Relaxed structures from a DFT study of CH2CCH adsorbed on Mo(110)

They can include metastable forms and reference structures, such as a clean host or a free molecule. Learned potentials proposed many of the starting structures, and made any amorphous part.

A slab (C3H3Mo64), relaxed in rev-vdW-DF2 with the first 32 atoms held:
70
Lattice="10.9074 0 0 -3.6358 10.2836 0 0 0 22.5" pbc="T T F"
Mo 0 0 6
Mo 2.727 0 6
Mo 5.454 0 6
Mo 8.181 0 6
Mo -0.909 2.571 6
Mo 1.818 2.571 6
Mo 4.545 2.571 6
Mo 7.272 2.571 6
Mo -1.818 5.142 6
Mo 0.909 5.142 6
Mo 3.636 5.142 6
Mo 6.363 5.142 6
Mo -2.727 7.713 6
Mo 0 7.713 6
Mo 2.727 7.713 6
Mo 5.454 7.713 6
Mo 0.909 1.285 8.226
Mo 3.636 1.285 8.226
Mo 6.363 1.285 8.226
Mo 9.089 1.285 8.226
Mo 0 3.856 8.226
Mo 2.727 3.856 8.226
Mo 5.454 3.856 8.226
Mo 8.181 3.856 8.226
Mo -0.909 6.427 8.226
Mo 1.818 6.427 8.226
Mo 4.545 6.427 8.226
Mo 7.272 6.427 8.226
Mo -1.818 8.998 8.226
Mo 0.909 8.998 8.226
Mo 3.636 8.998 8.226
Mo 6.363 8.998 8.226
Mo 2.739 0.023 10.438
Mo 6.345 5.123 10.439
Mo 5.457 0 10.466
Mo 8.181 0 10.46
Mo -0.906 2.571 10.457
Mo 1.814 2.575 10.461
Mo 4.544 2.572 10.467
Mo 7.272 2.568 10.466
Mo 0.904 5.145 10.464
Mo 3.631 5.144 10.461
Mo 9.074 5.133 10.458
Mo -2.72 7.708 10.478
Mo 0.004 7.731 10.457
Mo 2.728 7.71 10.457
Mo 5.462 7.705 10.477
Mo -3.625 10.279 10.476
Mo 0.887 1.309 12.605
Mo 3.621 1.263 12.589
Mo 6.354 1.291 12.604
Mo 9.091 1.274 12.6
Mo 0.01 3.829 12.618
Mo 8.19 3.846 12.589
Mo 2.732 3.853 12.595
Mo 5.47 3.877 12.589
Mo 1.847 6.427 12.619
Mo 4.515 6.441 12.605
Mo 7.264 6.41 12.646
Mo -1.804 9.012 12.645
Mo 0.923 8.993 12.589
Mo 3.647 9.001 12.6
Mo -0.85 6.384 12.683
Mo 6.344 9.011 12.669
C -2.136 7.292 14.127
C 7.615 8.114 14.178
C -1.15 6.604 14.92
H 7.227 8.387 15.175
H -0.397 7.203 15.443
H -1.452 5.696 15.452

A slab (C3H3Mo64), relaxed in rev-vdW-DF2 with the first 32 atoms held:
70
Lattice="10.9074 0 0 -3.6358 10.2836 0 0 0 22.5" pbc="T T F"
Mo 0 0 6
Mo 2.727 0 6
Mo 5.454 0 6
Mo 8.181 0 6
Mo -0.909 2.571 6
Mo 1.818 2.571 6
Mo 4.545 2.571 6
Mo 7.272 2.571 6
Mo -1.818 5.142 6
Mo 0.909 5.142 6
Mo 3.636 5.142 6
Mo 6.363 5.142 6
Mo -2.727 7.713 6
Mo 0 7.713 6
Mo 2.727 7.713 6
Mo 5.454 7.713 6
Mo 0.909 1.285 8.226
Mo 3.636 1.285 8.226
Mo 6.363 1.285 8.226
Mo 9.089 1.285 8.226
Mo 0 3.856 8.226
Mo 2.727 3.856 8.226
Mo 5.454 3.856 8.226
Mo 8.181 3.856 8.226
Mo -0.909 6.427 8.226
Mo 1.818 6.427 8.226
Mo 4.545 6.427 8.226
Mo 7.272 6.427 8.226
Mo -1.818 8.998 8.226
Mo 0.909 8.998 8.226
Mo 3.636 8.998 8.226
Mo 6.363 8.998 8.226
Mo 7.289 2.584 10.442
Mo -0.013 7.687 10.439
Mo 0.002 0.008 10.451
Mo 2.704 0.017 10.45
Mo 5.463 0.006 10.457
Mo 8.188 0.008 10.451
Mo -0.9 2.571 10.465
Mo 1.83 2.568 10.472
Mo 4.551 2.56 10.49
Mo 0.919 5.13 10.463
Mo 3.631 5.141 10.472
Mo 6.359 5.136 10.46
Mo 9.088 5.137 10.468
Mo 2.721 7.709 10.491
Mo 5.461 7.711 10.459
Mo 8.174 7.712 10.453
Mo 0.753 9.013 12.535
Mo 0.94 1.289 12.614
Mo 9.075 1.271 12.58
Mo 8.164 3.821 12.588
Mo 0.024 3.895 12.596
Mo 2.743 3.899 12.62
Mo 5.457 3.853 12.602
Mo -0.924 6.416 12.575
Mo 4.626 6.378 12.609
Mo 7.284 6.428 12.611
Mo -1.847 9.019 12.603
Mo 6.348 8.992 12.617
Mo 6.295 1.184 12.678
Mo 3.591 1.363 12.717
Mo 1.881 6.526 12.694
Mo 3.751 8.928 12.69
C 2.196 9.75 14.024
C 2.135 8.314 14.123
C 5.304 0.706 14.62
H 4.237 0.639 14.946
H 2.024 7.841 15.112
H 5.885 1.258 15.372

A slab (C3H3Mo64), relaxed in rev-vdW-DF2 with the first 32 atoms held:
70
Lattice="10.9074 0 0 -3.6358 10.2836 0 0 0 22.5" pbc="T T F"
Mo 0 0 6
Mo 2.727 0 6
Mo 5.454 0 6
Mo 8.181 0 6
Mo -0.909 2.571 6
Mo 1.818 2.571 6
Mo 4.545 2.571 6
Mo 7.272 2.571 6
Mo -1.818 5.142 6
Mo 0.909 5.142 6
Mo 3.636 5.142 6
Mo 6.363 5.142 6
Mo -2.727 7.713 6
Mo 0 7.713 6
Mo 2.727 7.713 6
Mo 5.454 7.713 6
Mo 0.909 1.285 8.226
Mo 3.636 1.285 8.226
Mo 6.363 1.285 8.226
Mo 9.089 1.285 8.226
Mo 0 3.856 8.226
Mo 2.727 3.856 8.226
Mo 5.454 3.856 8.226
Mo 8.181 3.856 8.226
Mo -0.909 6.427 8.226
Mo 1.818 6.427 8.226
Mo 4.545 6.427 8.226
Mo 7.272 6.427 8.226
Mo -1.818 8.998 8.226
Mo 0.909 8.998 8.226
Mo 3.636 8.998 8.226
Mo 6.363 8.998 8.226
Mo 1.804 2.562 10.435
Mo 9.996 2.563 10.445
Mo 6.374 5.171 10.425
Mo 5.45 0.004 10.48
Mo 4.536 2.568 10.479
Mo 7.277 2.562 10.463
Mo -1.813 5.141 10.455
Mo 0.904 5.144 10.46
Mo 3.653 5.131 10.499
Mo -2.722 7.719 10.465
Mo 0 7.719 10.459
Mo 2.729 7.714 10.475
Mo 5.445 7.722 10.454
Mo -0.912 10.276 10.46
Mo 4.537 10.28 10.459
Mo 7.265 10.277 10.463
Mo 0.888 1.293 12.584
Mo 3.604 1.337 12.626
Mo 9.082 1.279 12.615
Mo 0.006 3.849 12.61
Mo 5.59 3.804 12.645
Mo 8.238 3.848 12.598
Mo -0.918 6.437 12.612
Mo 7.267 6.426 12.571
Mo 1.725 6.47 12.6
Mo -1.798 9.005 12.595
Mo 0.902 9.032 12.612
Mo 3.622 8.966 12.618
Mo 6.333 8.964 12.589
Mo 6.443 1.235 12.664
Mo 2.611 3.884 12.691
Mo 4.503 6.346 12.673
C 4.134 3.206 14.088
C 4.103 4.666 14.109
C 5.333 2.505 14.55
H 5.279 1.397 14.698
H 4.231 5.184 15.076
H 5.906 2.964 15.367

A slab (C3H3Mo64), relaxed in rev-vdW-DF2 with the first 32 atoms held:
70
Lattice="10.9074 0 0 -3.6358 10.2836 0 0 0 22.5" pbc="T T F"
Mo 0 0 6
Mo 2.727 0 6
Mo 5.454 0 6
Mo 8.181 0 6
Mo -0.909 2.571 6
Mo 1.818 2.571 6
Mo 4.545 2.571 6
Mo 7.272 2.571 6
Mo -1.818 5.142 6
Mo 0.909 5.142 6
Mo 3.636 5.142 6
Mo 6.363 5.142 6
Mo -2.727 7.713 6
Mo 0 7.713 6
Mo 2.727 7.713 6
Mo 5.454 7.713 6
Mo 0.909 1.285 8.226
Mo 3.636 1.285 8.226
Mo 6.363 1.285 8.226
Mo 9.089 1.285 8.226
Mo 0 3.856 8.226
Mo 2.727 3.856 8.226
Mo 5.454 3.856 8.226
Mo 8.181 3.856 8.226
Mo -0.909 6.427 8.226
Mo 1.818 6.427 8.226
Mo 4.545 6.427 8.226
Mo 7.272 6.427 8.226
Mo -1.818 8.998 8.226
Mo 0.909 8.998 8.226
Mo 3.636 8.998 8.226
Mo 6.363 8.998 8.226
Mo 8.182 0.009 10.447
Mo 6.379 5.132 10.445
Mo 0.001 0.002 10.469
Mo 2.724 0.006 10.45
Mo 1.821 2.561 10.459
Mo 4.543 2.564 10.474
Mo 7.274 2.563 10.454
Mo 9.998 2.569 10.472
Mo -1.816 5.142 10.451
Mo 0.903 5.129 10.452
Mo 3.628 5.131 10.485
Mo -0.014 7.724 10.451
Mo 2.727 7.702 10.466
Mo 5.447 7.729 10.46
Mo 8.177 7.719 10.453
Mo 1.834 10.275 10.482
Mo 0.948 1.315 12.592
Mo 3.627 1.34 12.62
Mo 6.374 1.257 12.618
Mo 9.065 1.265 12.592
Mo 5.549 3.783 12.608
Mo -0.008 3.87 12.586
Mo 8.181 3.86 12.612
Mo 4.681 6.321 12.622
Mo -0.914 6.437 12.604
Mo 7.272 6.407 12.608
Mo 1.697 6.508 12.643
Mo -1.821 9.009 12.609
Mo 6.342 8.997 12.586
Mo 0.819 9.063 12.59
Mo 2.772 3.958 12.682
Mo 3.6 8.901 12.775
C 3.145 5.692 14.113
C 3.205 7.136 14.095
C 3.482 8.279 14.932
H 3.149 5.192 15.094
H 2.642 8.759 15.448
H 4.41 8.277 15.515

A slab (C3H3Mo64), relaxed in rev-vdW-DF2 with the first 32 atoms held:
70
Lattice="10.9074 0 0 -3.6358 10.2836 0 0 0 22.5" pbc="T T F"
Mo 0 0 6
Mo 2.727 0 6
Mo 5.454 0 6
Mo 8.181 0 6
Mo -0.909 2.571 6
Mo 1.818 2.571 6
Mo 4.545 2.571 6
Mo 7.272 2.571 6
Mo -1.818 5.142 6
Mo 0.909 5.142 6
Mo 3.636 5.142 6
Mo 6.363 5.142 6
Mo -2.727 7.713 6
Mo 0 7.713 6
Mo 2.727 7.713 6
Mo 5.454 7.713 6
Mo 0.909 1.285 8.226
Mo 3.636 1.285 8.226
Mo 6.363 1.285 8.226
Mo 9.089 1.285 8.226
Mo 0 3.856 8.226
Mo 2.727 3.856 8.226
Mo 5.454 3.856 8.226
Mo 8.181 3.856 8.226
Mo -0.909 6.427 8.226
Mo 1.818 6.427 8.226
Mo 4.545 6.427 8.226
Mo 7.272 6.427 8.226
Mo -1.818 8.998 8.226
Mo 0.909 8.998 8.226
Mo 3.636 8.998 8.226
Mo 6.363 8.998 8.226
Mo 7.259 2.548 10.438
Mo 0.018 7.732 10.439
Mo 2.726 0.003 10.466
Mo 5.455 -0.001 10.467
Mo 10.904 0 10.457
Mo 1.818 2.571 10.46
Mo 4.542 2.571 10.466
Mo 9.988 2.576 10.476
Mo 0.9 5.15 10.477
Mo 3.635 5.144 10.457
Mo 6.36 5.124 10.459
Mo 9.083 5.147 10.478
Mo -2.711 7.723 10.456
Mo 2.732 7.71 10.461
Mo 5.459 7.709 10.464
Mo 4.549 10.28 10.461
Mo 0.907 1.297 12.6
Mo 3.644 1.279 12.604
Mo 6.378 1.308 12.589
Mo 9.112 1.26 12.605
Mo 8.167 3.843 12.644
Mo 2.715 3.854 12.6
Mo 5.441 3.86 12.59
Mo -0.902 6.446 12.646
Mo 1.847 6.414 12.605
Mo 4.514 6.428 12.619
Mo -1.827 9.01 12.589
Mo 0.893 8.977 12.589
Mo 3.63 9.002 12.595
Mo 6.353 9.025 12.618
Mo 0.019 3.844 12.668
Mo 7.212 6.468 12.683
C 8.498 5.562 14.126
C -1.253 4.74 14.176
C 7.513 6.251 14.92
H -0.866 4.466 15.173
H 6.762 5.653 15.447
H 7.817 7.16 15.45
